Relaxed structures from a DFT study of the intrinsic stacking fault on (111) in a random zinc-blende Ga0.75Al0.25Sb alloy

They can include metastable forms and reference structures, such as a clean host or a free molecule. Learned potentials proposed many of the starting structures, and made any amorphous part.

The alloy (18 Al, 54 Ga and 72 Sb atoms), relaxed in r2SCAN:
144
Lattice="13.0355 -7.5261 0 0 15.0521 0 0 -2.5087 21.3211" pbc="T T T"
Ga 10.859 -6.27 0.44
Ga 4.349 -2.511 0.436
Ga 8.682 -2.514 0.438
Ga 6.505 1.246 0.442
Ga 2.175 1.256 0.437
Al 10.867 1.253 0.437
Al 0.003 5.017 0.439
Ga 4.343 5.016 0.445
Al 8.688 5.025 0.438
Ga 2.188 8.786 0.445
Ga 6.517 8.784 0.443
Ga 0.004 12.551 0.431
Sb 10.863 -6.264 3.101
Sb 4.354 -2.515 3.094
Sb 8.694 -2.51 3.096
Sb 6.503 1.248 3.099
Sb 10.86 1.246 3.105
Sb 2.171 1.268 3.094
Sb 0.002 5.023 3.11
Sb 4.346 5.021 3.101
Sb 8.687 5.03 3.106
Sb 13.023 5.026 3.09
Sb 2.186 8.78 3.1
Sb 6.523 8.781 3.099
Ga 8.688 -5.016 3.982
Al 2.172 -1.254 3.98
Ga 6.523 -1.262 3.98
Ga 10.861 -1.259 3.992
Ga 0.001 2.517 3.982
Ga 4.34 2.516 3.981
Al 8.682 2.508 3.992
Ga 2.177 6.273 3.989
Ga 6.514 6.278 3.99
Ga 10.855 6.282 3.986
Al 0.001 10.034 3.987
Ga 4.356 10.031 3.983
Sb 8.685 -5.026 6.639
Sb 6.532 -1.265 6.638
Sb 10.863 -1.245 6.648
Sb 0.013 2.511 6.638
Sb 4.344 2.514 6.64
Sb 2.173 6.279 6.645
Sb 6.512 6.269 6.648
Sb 10.852 6.264 6.643
Sb 4.348 10.029 6.642
Sb 2.175 -1.273 6.65
Sb 8.682 2.505 6.66
Sb 0.001 10.034 6.657
Al 13.033 -7.531 7.531
Ga 6.518 -3.771 7.528
Al 10.865 -3.763 7.531
Al 4.354 -0.007 7.531
Ga 8.691 -0.001 7.537
Ga 2.178 3.775 7.526
Ga 6.51 3.764 7.534
Ga 10.858 3.756 7.533
Ga 0.001 7.528 7.535
Ga 4.345 7.526 7.532
Ga 8.682 7.523 7.525
Ga 2.179 11.274 7.537
Sb 13.026 -7.52 10.198
Sb 6.521 -3.766 10.188
Sb 10.868 -3.761 10.202
Sb 4.352 -0.006 10.199
Sb 8.69 -0.001 10.194
Sb 2.17 3.776 10.186
Sb 6.501 3.76 10.19
Sb 10.862 3.755 10.187
Sb 0.003 7.528 10.192
Sb 4.347 7.527 10.19
Sb 8.688 7.533 10.184
Sb 2.187 11.285 10.192
Ga 10.854 -6.268 11.089
Ga 4.354 -2.514 11.083
Ga 8.69 -2.509 11.074
Al 2.172 1.26 11.09
Ga 6.517 1.254 11.085
Ga 10.866 1.25 11.077
Ga 0.003 5.026 11.086
Ga 4.338 5.023 11.081
Al 8.684 5.015 11.082
Ga 2.178 8.779 11.08
Ga 6.517 8.78 11.076
Al 0.002 12.539 11.089
Sb 8.689 -2.51 13.743
Sb 6.519 8.767 13.749
Sb 10.862 -6.288 13.758
Sb 4.334 -2.505 13.753
Sb 2.164 1.259 13.771
Sb 6.507 1.261 13.756
Sb 10.875 1.265 13.75
Sb 0.013 5.027 13.757
Sb 4.345 5.02 13.756
Sb 8.693 5.011 13.766
Sb 2.181 8.787 13.754
Sb 0.001 12.543 13.773
Al 6.514 -3.768 14.648
Al 10.865 -3.767 14.648
Ga 4.335 0.002 14.649
Al 8.695 0.004 14.647
Ga 0.013 7.539 14.645
Ga 4.345 7.526 14.648
Ga 13.034 -7.53 14.665
Ga 2.179 3.766 14.652
Ga 6.515 3.768 14.65
Ga 10.868 3.766 14.663
Ga 8.689 7.517 14.653
Ga 2.172 11.291 14.659
Sb 13.028 -7.528 17.334
Sb 6.514 -3.763 17.333
Sb 10.849 -3.773 17.333
Sb 4.337 -0.012 17.318
Sb 8.704 -0.012 17.332
Sb 2.174 3.751 17.319
Sb 6.53 3.766 17.32
Sb 10.864 3.765 17.331
Sb 0.006 7.54 17.316
Sb 4.344 7.541 17.321
Sb 8.686 7.528 17.322
Sb 2.171 11.293 17.33
Ga 10.853 -6.28 18.22
Ga 4.34 -2.514 18.221
Ga 8.682 -2.518 18.227
Al 13.034 -2.508 18.208
Ga 2.172 1.243 18.21
Al 6.519 1.247 18.213
Ga 10.871 1.258 18.213
Al 4.349 5.021 18.209
Ga 8.695 5.026 18.211
Ga 2.173 8.79 18.216
Ga 6.517 8.783 18.218
Ga -0.001 12.543 18.219
Sb 10.854 -6.275 20.875
Sb 4.339 -2.514 20.876
Sb 8.68 -2.515 20.879
Sb 2.182 1.249 20.868
Sb 6.509 1.247 20.882
Sb 10.872 1.262 20.868
Sb 0.018 5.024 20.875
Sb 4.351 5.016 20.88
Sb 8.687 5.031 20.869
Sb 2.177 8.783 20.876
Sb 6.514 8.777 20.874
Sb 0 12.55 20.875

The alloy (18 Al, 54 Ga and 72 Sb atoms), relaxed in r2SCAN:
144
Lattice="13.0355 -7.5261 0 0 15.0521 0 2.1726 1.2543 21.3212" pbc="T T T"
Ga 8.682 -2.516 0.439
Al 13.038 -2.51 0.44
Ga 6.504 1.245 0.441
Ga 2.174 1.255 0.437
Al 10.868 1.253 0.436
Ga 4.343 5.015 0.447
Al 8.687 5.024 0.438
Ga 13.039 5.025 0.431
Ga 2.187 8.785 0.445
Ga 6.515 8.783 0.442
Ga 10.859 8.781 0.44
Ga 4.349 12.54 0.436
Sb 8.692 -2.514 3.097
Sb 13.035 -2.506 3.11
Sb 6.501 1.245 3.098
Sb 10.858 1.243 3.103
Sb 2.169 1.264 3.094
Sb 4.345 5.018 3.102
Sb 8.685 5.026 3.106
Sb 13.021 5.022 3.09
Sb 2.183 8.777 3.1
Sb 6.52 8.778 3.099
Sb 10.861 8.785 3.101
Sb 4.352 12.533 3.093
Ga 13.035 -5.012 3.982
Ga 6.521 -1.264 3.979
Ga 10.86 -1.26 3.991
Ga 4.339 2.513 3.981
Al 8.681 2.506 3.992
Al 13.035 2.506 3.988
Ga 2.177 6.271 3.989
Ga 6.513 6.276 3.99
Ga 10.853 6.28 3.986
Ga 4.354 10.029 3.983
Ga 8.687 10.033 3.982
Al 2.171 13.796 3.98
Sb 13.05 -5.011 6.637
Sb 6.533 -1.262 6.637
Sb 10.865 -1.24 6.648
Sb 4.346 2.518 6.639
Sb 2.176 6.283 6.646
Sb 6.515 6.273 6.649
Sb 10.854 6.268 6.644
Sb 4.351 10.033 6.643
Sb 8.687 10.029 6.639
Sb 2.177 13.783 6.65
Sb 8.685 2.508 6.66
Sb 13.039 2.512 6.658
Al 10.866 -3.759 7.53
Al 4.355 -0.004 7.531
Ga 8.692 0.001 7.536
Ga 13.039 0.005 7.535
Ga 2.18 3.778 7.524
Ga 6.512 3.767 7.533
Ga 10.859 3.759 7.534
Ga 4.348 7.529 7.534
Ga 8.684 7.526 7.526
Al 13.035 7.525 7.532
Ga 2.182 11.277 7.538
Ga 6.52 11.285 7.528
Sb 10.864 -3.761 10.201
Sb 4.351 -0.008 10.199
Sb 8.686 -0.007 10.193
Sb 13.04 -0.001 10.193
Sb 2.169 3.774 10.184
Sb 6.5 3.759 10.189
Sb 10.862 3.757 10.189
Sb 4.349 7.527 10.192
Sb 8.688 7.535 10.186
Sb 13.025 7.534 10.199
Sb 2.189 11.285 10.193
Sb 6.523 11.287 10.188
Ga 8.689 -2.514 11.084
Ga 13.036 -2.507 11.083
Ga 10.862 1.246 11.065
Al 2.173 1.26 11.092
Ga 6.515 1.252 11.081
Ga 4.336 5.021 11.078
Al 8.68 5.017 11.083
Al 13.04 5.016 11.087
Ga 2.18 8.779 11.081
Ga 6.518 8.785 11.08
Ga 10.853 8.787 11.09
Ga 4.358 12.537 11.085
Sb 10.863 1.256 13.738
Sb 8.69 -2.522 13.753
Sb 13.038 -2.522 13.754
Sb 2.173 1.258 13.774
Sb 6.505 1.26 13.752
Sb 4.336 5.019 13.752
Sb 8.678 5.022 13.765
Sb 13.049 5.026 13.768
Sb 2.185 8.788 13.754
Sb 6.52 8.782 13.755
Sb 10.863 8.773 13.761
Sb 4.355 12.548 13.757
Ga 10.863 -3.773 14.646
Al 8.687 -0.001 14.646
Al 13.038 -0.002 14.647
Ga 6.502 3.766 14.649
Ga 4.352 7.525 14.641
Ga 4.343 0.002 14.658
Ga 2.173 3.763 14.662
Al 10.866 3.766 14.657
Ga 8.689 7.531 14.653
Ga 13.039 7.532 14.664
Ga 2.189 11.298 14.652
Ga 6.519 11.287 14.652
Sb 10.86 -3.761 17.318
Sb 4.342 0.003 17.33
Sb 8.686 0.002 17.331
Sb 13.022 -0.007 17.333
Sb 10.877 3.749 17.338
Sb 2.165 3.764 17.332
Sb 6.506 3.752 17.319
Sb 4.349 7.511 17.312
Sb 8.705 7.53 17.322
Sb 13.036 7.531 17.332
Sb 2.182 11.301 17.32
Sb 6.517 11.303 17.323
Ga 8.692 -2.505 18.217
Ga 13.025 -2.515 18.218
Ga 6.511 1.25 18.22
Ga 10.855 1.243 18.23
Ga 2.172 1.257 18.218
Ga 4.343 5.007 18.212
Al 8.69 5.009 18.213
Ga 13.044 5.022 18.212
Al 2.174 8.779 18.207
Al 6.522 8.782 18.208
Ga 10.868 8.792 18.213
Ga 4.348 12.554 18.218
Sb 8.687 -2.512 20.873
Sb 13.027 -2.512 20.874
Sb 6.511 1.249 20.875
Sb 10.853 1.247 20.88
Sb 2.172 1.261 20.875
Sb 4.354 5.012 20.87
Sb 8.68 5.01 20.882
Sb 13.044 5.026 20.867
Sb 2.191 8.786 20.874
Sb 6.522 8.778 20.88
Sb 10.859 8.794 20.87
Sb 4.349 12.546 20.877

The alloy (18 Al, 54 Ga and 72 Sb atoms), relaxed in r2SCAN:
144
Lattice="13.0355 -7.5261 0 0 15.0521 0 -2.1726 1.2543 21.3209" pbc="T T T"
Ga 10.859 -6.271 0.441
Ga 4.35 -2.511 0.436
Ga 8.684 -2.516 0.438
Ga 6.505 1.245 0.441
Ga 2.176 1.255 0.436
Al 10.868 1.253 0.436
Al 0.003 5.016 0.441
Ga 4.343 5.015 0.446
Al 8.688 5.024 0.439
Ga 2.189 8.784 0.444
Ga 6.517 8.783 0.442
Ga 0.004 12.55 0.431
Sb 10.865 -6.268 3.101
Sb 8.696 -2.514 3.097
Sb 6.506 1.245 3.098
Sb 10.862 1.243 3.104
Sb 2.173 1.265 3.094
Sb 0.004 5.019 3.111
Sb 4.348 5.018 3.102
Sb 8.689 5.026 3.107
Sb 2.188 8.777 3.1
Sb 6.525 8.778 3.099
Sb -0.011 12.548 3.09
Sb 4.356 12.533 3.094
Al 2.173 -1.256 3.98
Ga 6.524 -1.264 3.98
Ga 10.863 -1.261 3.991
Ga 0.003 2.514 3.982
Ga 4.342 2.514 3.982
Al 8.684 2.506 3.993
Ga 2.179 6.271 3.989
Ga 6.515 6.276 3.99
Ga 10.856 6.279 3.987
Al 0.003 10.032 3.987
Ga 4.358 10.029 3.983
Ga 8.69 10.033 3.982
Sb 6.53 -1.261 6.638
Sb 10.862 -1.241 6.647
Sb 0.01 2.515 6.638
Sb 4.342 2.518 6.64
Sb 2.172 6.284 6.646
Sb 6.51 6.273 6.649
Sb 10.849 6.267 6.644
Sb 4.346 10.033 6.643
Sb 8.683 10.03 6.639
Sb 2.171 13.783 6.65
Sb 8.68 2.508 6.661
Sb -0.001 10.038 6.657
Al 10.862 -3.76 7.53
Al 4.351 -0.004 7.531
Ga 8.69 0 7.537
Ga 2.176 3.779 7.524
Ga 6.509 3.768 7.534
Ga 10.856 3.758 7.533
Ga -0.001 7.532 7.536
Ga 4.344 7.529 7.533
Ga 8.68 7.526 7.526
Ga 2.178 11.277 7.538
Ga 6.517 11.285 7.527
Al -0.006 15.051 7.532
Sb 6.525 -3.766 10.188
Sb 10.865 -3.761 10.201
Sb -0.013 0.006 10.198
Sb 4.35 -0.009 10.199
Sb 8.694 -0.007 10.194
Sb 2.169 3.776 10.184
Sb 6.501 3.762 10.19
Sb 10.863 3.753 10.188
Sb 0.003 7.526 10.194
Sb 4.349 7.529 10.191
Sb 8.689 7.536 10.185
Sb 2.187 11.284 10.192
Ga 10.853 -6.264 11.092
Ga 8.691 -2.514 11.085
Ga 10.866 1.249 11.079
Al 2.169 1.26 11.089
Ga 6.52 1.251 11.072
Ga -0.001 5.023 11.084
Ga 4.335 5.024 11.079
Al 8.687 5.018 11.082
Ga 2.178 8.778 11.082
Ga 6.519 8.784 11.078
Al 0.003 12.54 11.086
Ga 4.358 12.532 11.082
Sb 6.517 1.256 13.742
Sb 8.69 -2.523 13.755
Sb 2.158 1.262 13.768
Sb 10.874 1.263 13.753
Sb -0.006 5.02 13.755
Sb 4.333 5.023 13.752
Sb 8.703 5.027 13.764
Sb 2.175 8.783 13.756
Sb 6.521 8.775 13.753
Sb 10.861 8.78 13.764
Sb 0.008 12.547 13.769
Sb 4.348 12.53 13.754
Al 4.341 -0.002 14.649
Al 8.693 -0.003 14.648
Ga 0.007 7.526 14.642
Ga 4.346 7.53 14.643
Ga 6.519 11.277 14.649
Ga 10.864 -3.767 14.653
Ga 2.161 3.771 14.653
Al 6.52 3.768 14.651
Ga 10.876 3.771 14.657
Ga 8.693 7.533 14.659
Ga 2.177 11.288 14.656
Ga -0.007 15.054 14.665
Sb 6.515 -3.762 17.32
Sb 10.856 -3.765 17.326
Sb -0.006 0.005 17.334
Sb 4.341 0.001 17.334
Sb 8.676 -0.009 17.333
Sb 2.162 3.755 17.321
Sb 6.528 3.75 17.334
Sb 10.869 3.774 17.324
Sb 0.003 7.513 17.312
Sb 4.361 7.53 17.315
Sb 8.691 7.531 17.329
Sb 2.173 11.304 17.326
Ga 10.859 -6.269 18.22
Ga 4.348 -2.505 18.219
Ga 8.682 -2.517 18.217
Ga 6.509 1.244 18.229
Ga 2.166 1.251 18.219
Al 10.863 1.251 18.209
Ga -0.004 5.007 18.21
Al 4.345 5.013 18.214
Ga 8.696 5.022 18.211
Al 2.178 8.781 18.206
Ga 6.523 8.79 18.212
Ga 0.001 12.553 18.218
Sb 10.862 -6.265 20.876
Sb 8.682 -2.513 20.873
Sb 2.167 1.249 20.874
Sb 6.508 1.248 20.88
Sb 10.881 1.26 20.876
Sb 0.008 5.012 20.869
Sb 4.336 5.011 20.883
Sb 8.698 5.026 20.867
Sb 2.179 8.777 20.879
Sb 6.514 8.793 20.869
Sb 0.004 12.546 20.877
Sb 4.342 12.54 20.875

The alloy (18 Al, 54 Ga and 72 Sb atoms), relaxed in r2SCAN:
144
Lattice="13.0355 -7.5261 0 0 15.0521 0 2.1726 1.2543 21.3208" pbc="T T T"
Ga 8.684 -2.515 0.443
Al 13.04 -2.509 0.443
Ga 6.505 1.245 0.449
Ga 2.174 1.254 0.443
Al 10.867 1.254 0.437
Al 8.687 5.026 0.44
Ga 13.036 5.025 0.435
Ga 6.516 8.783 0.449
Ga 10.861 8.782 0.446
Ga 4.348 12.538 0.445
Ga 4.343 5.016 0.452
Ga 2.187 8.783 0.453
Sb 8.695 -2.512 3.101
Sb 13.038 -2.504 3.114
Sb 6.504 1.246 3.104
Sb 10.859 1.244 3.105
Sb 2.171 1.266 3.099
Sb 4.346 5.019 3.107
Sb 8.686 5.028 3.109
Sb 13.021 5.023 3.093
Sb 2.185 8.776 3.107
Sb 6.522 8.778 3.104
Sb 10.864 8.787 3.105
Sb 4.355 12.533 3.101
Ga 13.036 -5.01 3.986
Ga 6.523 -1.264 3.984
Ga 10.862 -1.259 3.996
Ga 4.34 2.514 3.985
Al 8.683 2.507 3.996
Al 13.035 2.506 3.99
Ga 2.177 6.27 3.995
Ga 6.514 6.276 3.995
Ga 10.854 6.28 3.99
Ga 4.355 10.028 3.989
Ga 8.688 10.034 3.985
Al 2.171 13.796 3.983
Sb 13.046 -5.014 6.641
Sb 6.53 -1.264 6.643
Sb 4.344 2.515 6.643
Sb 10.849 6.266 6.646
Sb 4.346 10.03 6.648
Sb 8.682 10.029 6.642
Sb 10.861 -1.242 6.652
Sb 8.681 2.506 6.665
Sb 13.034 2.509 6.66
Sb 2.173 6.28 6.651
Sb 6.51 6.271 6.653
Sb 2.171 13.78 6.653
Al 10.863 -3.761 7.533
Al 4.35 -0.007 7.533
Ga 8.69 0 7.543
Ga 13.036 0.003 7.539
Ga 2.178 3.775 7.528
Ga 6.51 3.766 7.538
Ga 10.856 3.758 7.537
Ga 4.344 7.527 7.539
Ga 8.68 7.526 7.528
Al 13.031 7.523 7.535
Ga 2.176 11.274 7.541
Ga 6.516 11.283 7.532
Sb 10.868 -3.757 10.205
Sb 4.354 -0.007 10.201
Sb 8.692 -0.003 10.201
Sb 13.042 -0.001 10.196
Sb 2.175 3.775 10.188
Sb 6.505 3.762 10.194
Sb 10.864 3.756 10.191
Sb 4.35 7.529 10.198
Sb 8.69 7.54 10.187
Sb 13.026 7.535 10.203
Sb 2.187 11.282 10.196
Sb 6.523 11.289 10.192
Ga 8.691 -2.512 11.08
Ga 13.042 -2.505 11.082
Ga 10.868 1.249 11.072
Al 2.175 1.259 11.089
Ga 6.518 1.254 11.079
Ga 4.341 5.022 11.079
Al 8.687 5.022 11.08
Al 13.039 5.015 11.085
Ga 2.178 8.777 11.084
Ga 6.519 8.786 11.08
Ga 10.855 8.79 11.089
Ga 4.354 12.536 11.081
Sb 8.689 -2.517 13.736
Sb 13.051 -2.517 13.738
Sb 6.509 1.26 13.736
Sb 10.872 1.259 13.731
Sb 4.345 5.017 13.738
Sb 8.692 5.034 13.749
Sb 2.172 8.775 13.743
Sb 6.517 8.783 13.738
Sb 10.865 8.781 13.745
Sb 4.332 12.538 13.737
Sb 2.173 1.252 13.757
Sb 13.034 5.018 13.756
Ga 13.038 -5.02 14.635
Al 6.509 -1.258 14.633
Al 10.871 -1.258 14.629
Ga 4.341 2.512 14.637
Al 8.69 2.513 14.634
Ga 13.038 2.51 14.635
Ga 2.178 6.266 14.631
Ga 6.511 6.277 14.626
Ga 10.866 6.28 14.642
Ga 4.341 10.034 14.622
Ga 8.692 10.031 14.628
Ga 2.169 13.795 14.642
Sb 13.041 -5.016 17.307
Sb 6.519 -1.256 17.319
Sb 10.866 -1.256 17.315
Sb 4.349 2.503 17.31
Sb 8.687 2.492 17.315
Sb 13.019 2.511 17.306
Sb 2.17 6.259 17.303
Sb 6.506 6.268 17.297
Sb 10.867 6.284 17.31
Sb 8.702 10.043 17.301
Sb 4.346 10.052 17.295
Sb 2.178 13.8 17.313
Ga 8.696 -2.507 18.209
Ga 13.035 -2.515 18.204
Ga 6.515 1.247 18.213
Ga 10.857 1.247 18.21
Ga 2.174 1.257 18.201
Ga 4.343 5.008 18.197
Al 8.686 5.012 18.201
Ga 13.038 5.024 18.192
Al 2.174 8.784 18.192
Al 6.519 8.786 18.194
Ga 10.872 8.793 18.198
Ga 4.347 12.55 18.211
Sb 8.687 -2.512 20.878
Sb 13.029 -2.511 20.875
Sb 6.512 1.247 20.881
Sb 10.852 1.248 20.877
Sb 2.173 1.261 20.874
Sb 4.355 5.01 20.87
Sb 8.68 5.01 20.884
Sb 13.041 5.026 20.863
Sb 2.19 8.786 20.873
Sb 6.523 8.779 20.88
Sb 10.86 8.797 20.87
Sb 4.348 12.544 20.882

The alloy (18 Al, 54 Ga and 72 Sb atoms), relaxed in r2SCAN:
144
Lattice="13.0355 -7.5261 0 0 15.0521 0 -2.1726 1.2543 21.3209" pbc="T T T"
Ga 10.859 -6.271 0.448
Ga 8.682 -2.515 0.443
Ga 6.502 1.244 0.448
Ga 2.177 1.253 0.442
Al 10.864 1.255 0.437
Al 0.005 5.016 0.444
Al 8.684 5.027 0.441
Ga 6.516 8.783 0.448
Ga 4.348 12.539 0.443
Ga 0.002 12.551 0.436
Ga 4.344 5.016 0.452
Ga 2.188 8.785 0.453
Sb 10.864 -6.266 3.107
Sb 8.695 -2.512 3.101
Sb 6.503 1.245 3.104
Sb 10.858 1.244 3.105
Sb 2.172 1.265 3.099
Sb 0.002 5.021 3.114
Sb 4.347 5.019 3.107
Sb 8.686 5.028 3.109
Sb 2.186 8.778 3.106
Sb 6.523 8.779 3.103
Sb -0.014 12.549 3.093
Sb 4.354 12.534 3.099
Ga 8.689 -5.018 3.986
Ga 6.524 -1.264 3.984
Ga 10.863 -1.259 3.995
Ga 0.003 2.515 3.986
Ga 4.341 2.514 3.986
Al 8.682 2.507 3.996
Ga 2.179 6.271 3.993
Ga 6.515 6.276 3.995
Ga 10.854 6.279 3.99
Al 0 10.032 3.989
Ga 4.357 10.029 3.988
Al 2.172 13.796 3.984
Sb 6.534 -1.264 6.643
Sb 0.015 2.512 6.641
Sb 4.348 2.514 6.643
Sb 2.176 6.28 6.649
Sb 10.853 6.266 6.647
Sb 4.35 10.03 6.647
Sb 8.686 10.029 6.643
Sb 10.865 -1.243 6.652
Sb 8.684 2.506 6.664
Sb 6.515 6.271 6.653
Sb 0.002 10.035 6.66
Sb 2.176 13.78 6.654
Al 10.867 -3.762 7.534
Al 4.354 -0.007 7.535
Ga 8.693 -0.001 7.543
Ga 2.181 3.776 7.528
Ga 6.513 3.766 7.537
Ga 10.858 3.757 7.537
Ga 0.003 7.529 7.539
Ga 4.347 7.527 7.538
Ga 8.683 7.526 7.528
Ga 2.179 11.273 7.541
Ga 6.518 11.283 7.533
Al -0.002 15.049 7.535
Sb 6.519 -3.763 10.193
Sb 10.864 -3.758 10.205
Sb -0.014 0.009 10.203
Sb 4.35 -0.008 10.203
Sb 8.688 -0.004 10.201
Sb 2.171 3.775 10.188
Sb 6.5 3.762 10.193
Sb 10.858 3.755 10.191
Sb 0 7.526 10.196
Sb 4.346 7.528 10.196
Sb 8.686 7.541 10.188
Sb 2.183 11.283 10.195
Ga 10.852 -6.262 11.092
Ga 8.688 -2.513 11.081
Ga 10.864 1.249 11.076
Al 2.171 1.259 11.089
Ga 6.515 1.254 11.078
Ga 0.003 5.02 11.081
Ga 4.338 5.023 11.082
Al 8.682 5.023 11.079
Ga 2.175 8.777 11.081
Ga 6.515 8.786 11.078
Al -0.001 12.541 11.083
Ga 4.35 12.535 11.083
Sb 10.866 -6.271 13.748
Sb 8.689 -2.519 13.736
Sb 6.51 1.259 13.735
Sb 10.87 1.26 13.735
Sb 0.014 5.008 13.736
Sb 4.349 5.019 13.741
Sb 8.691 5.037 13.749
Sb 2.175 8.779 13.74
Sb 6.518 8.783 13.737
Sb 4.333 12.535 13.74
Sb 2.172 1.25 13.757
Sb -0.002 12.548 13.753
Al 6.511 -1.258 14.632
Al 10.87 -1.261 14.629
Ga 0.003 2.506 14.638
Ga 4.34 2.509 14.632
Al 8.687 2.519 14.635
Ga 2.176 6.269 14.622
Ga 6.516 6.282 14.633
Ga 10.865 6.279 14.644
Ga 0.006 10.04 14.627
Ga 4.346 10.032 14.627
Ga 8.691 10.028 14.631
Ga 2.17 13.793 14.643
Sb 8.697 -5.016 17.305
Sb 6.522 -1.256 17.317
Sb 10.861 -1.266 17.313
Sb 0.001 2.503 17.31
Sb 4.344 2.495 17.303
Sb 8.675 2.513 17.316
Sb 2.161 6.267 17.294
Sb 6.522 6.284 17.304
Sb 10.866 6.277 17.314
Sb -0.001 10.049 17.298
Sb 4.358 10.04 17.299
Sb 2.177 13.793 17.313
Ga 10.864 -6.269 18.205
Ga 4.352 -2.509 18.207
Ga 8.689 -2.517 18.209
Ga 2.172 1.247 18.201
Ga 6.508 1.248 18.211
Al 10.862 1.258 18.202
Ga 0 5.007 18.202
Al 4.341 5.013 18.198
Ga 8.691 5.028 18.198
Al 2.175 8.785 18.194
Ga 6.528 8.792 18.197
Ga 0.002 12.551 18.204
Sb 10.863 -6.264 20.876
Sb 8.683 -2.513 20.878
Sb 2.168 1.245 20.873
Sb 6.503 1.248 20.878
Sb 10.88 1.262 20.88
Sb 0.011 5.01 20.873
Sb 4.334 5.008 20.882
Sb 8.695 5.029 20.867
Sb 2.178 8.778 20.88
Sb 6.515 8.797 20.869
Sb 0.003 12.545 20.878
Sb 4.341 12.539 20.877

The alloy (18 Al, 54 Ga and 72 Sb atoms), relaxed in r2SCAN:
144
Lattice="13.0355 -7.5261 0 0 15.0521 0 0 -2.5087 21.3204" pbc="T T T"
Ga 10.86 -6.269 0.445
Ga 4.349 -2.515 0.444
Ga 8.682 -2.516 0.443
Ga 6.503 1.242 0.449
Ga 2.175 1.253 0.441
Al 10.866 1.252 0.438
Al 0.004 5.015 0.443
Al 8.686 5.026 0.443
Ga 6.515 8.785 0.448
Ga 0.004 12.55 0.438
Ga 4.341 5.015 0.453
Ga 2.188 8.784 0.453
Sb 10.864 -6.265 3.105
Sb 4.355 -2.519 3.1
Sb 8.694 -2.512 3.101
Sb 6.504 1.245 3.105
Sb 10.859 1.243 3.105
Sb 2.171 1.266 3.098
Sb 0.002 5.021 3.113
Sb 4.346 5.019 3.108
Sb 8.686 5.028 3.111
Sb 13.022 5.023 3.095
Sb 2.186 8.778 3.106
Sb 6.522 8.78 3.104
Ga 8.688 -5.017 3.986
Al 2.172 -1.255 3.984
Ga 6.523 -1.263 3.985
Ga 10.862 -1.259 3.996
Ga 0.002 2.516 3.986
Ga 4.34 2.515 3.985
Al 8.683 2.507 3.997
Ga 2.177 6.272 3.995
Ga 6.514 6.277 3.995
Ga 10.854 6.281 3.989
Al 0 10.032 3.99
Ga 4.356 10.029 3.989
Sb 8.684 -5.02 6.642
Sb 6.533 -1.26 6.643
Sb 0.013 2.516 6.641
Sb 4.345 2.518 6.643
Sb 10.851 6.27 6.646
Sb 4.347 10.033 6.648
Sb 2.174 -1.268 6.654
Sb 10.863 -1.239 6.652
Sb 8.683 2.509 6.665
Sb 2.174 6.283 6.651
Sb 6.512 6.275 6.653
Sb 0 10.038 6.66
Al 13.032 -7.527 7.535
Ga 6.517 -3.767 7.532
Al 10.865 -3.759 7.534
Al 4.353 -0.004 7.535
Ga 8.692 0.002 7.544
Ga 2.18 3.778 7.529
Ga 6.511 3.768 7.537
Ga 10.857 3.76 7.536
Ga 0.002 7.531 7.54
Ga 4.345 7.529 7.539
Ga 8.682 7.529 7.528
Ga 2.177 11.277 7.54
Sb 13.023 -7.522 10.203
Sb 6.521 -3.767 10.192
Sb 10.867 -3.762 10.205
Sb 4.354 -0.012 10.203
Sb 8.691 -0.007 10.202
Sb 2.173 3.771 10.189
Sb 6.502 3.757 10.193
Sb 10.861 3.751 10.191
Sb 0.003 7.52 10.197
Sb 4.348 7.525 10.197
Sb 8.687 7.537 10.187
Sb 2.185 11.28 10.194
Ga 10.852 -6.266 11.09
Ga 4.352 -2.521 11.082
Ga 8.69 -2.516 11.08
Ga 10.867 1.246 11.074
Al 2.173 1.255 11.087
Ga 6.518 1.251 11.081
Ga 0.005 5.017 11.085
Ga 4.34 5.02 11.08
Al 8.684 5.019 11.077
Ga 2.176 8.775 11.08
Ga 6.516 8.783 11.079
Al 0.001 12.537 11.085
Sb 10.863 -6.272 13.746
Sb 4.331 -2.519 13.739
Sb 8.689 -2.519 13.734
Sb 6.513 1.261 13.737
Sb 10.873 1.262 13.733
Sb 0.015 5.01 13.742
Sb 4.349 5.021 13.739
Sb 8.691 5.036 13.746
Sb 2.174 8.781 13.739
Sb 6.515 8.784 13.739
Sb 2.171 1.251 13.754
Sb 13.034 5.018 13.756
Ga 8.689 -5.024 14.631
Ga 2.169 -1.259 14.641
Al 6.509 -1.262 14.63
Al 10.867 -1.256 14.629
Ga 0.001 2.503 14.635
Ga 4.339 2.512 14.628
Al 8.694 2.52 14.635
Ga 2.18 6.275 14.624
Ga 6.518 6.282 14.631
Ga 10.865 6.278 14.641
Ga 0.007 10.036 14.637
Ga 4.341 10.03 14.632
Sb 8.692 -5.018 17.306
Sb 13.032 -5.027 17.306
Sb 2.176 -1.263 17.311
Sb 6.513 -1.27 17.313
Sb 10.846 -1.248 17.313
Sb 4.338 2.505 17.299
Sb 8.697 2.519 17.317
Sb 2.173 6.289 17.296
Sb 6.53 6.28 17.302
Sb 10.869 6.274 17.31
Sb 0.003 10.036 17.31
Sb 4.347 10.033 17.307
Ga 10.86 -6.276 18.2
Ga 4.343 -2.518 18.208
Ga 8.682 -2.517 18.208
Ga 2.171 1.245 18.194
Al 6.516 1.248 18.206
Ga 10.868 1.262 18.205
Al 0 5.023 18.196
Al 4.347 5.023 18.195
Ga 8.699 5.031 18.202
Ga 2.175 8.789 18.204
Ga 6.523 8.784 18.2
Ga 0.002 12.544 18.202
Sb 10.854 -6.274 20.872
Sb 4.339 -2.519 20.878
Sb 8.677 -2.517 20.876
Sb 2.182 1.246 20.868
Sb 6.507 1.245 20.888
Sb 10.87 1.264 20.872
Sb 0.019 5.023 20.876
Sb 4.351 5.015 20.881
Sb 8.687 5.034 20.872
Sb 2.176 8.781 20.878
Sb 6.514 8.778 20.872
Sb -0.001 12.549 20.874
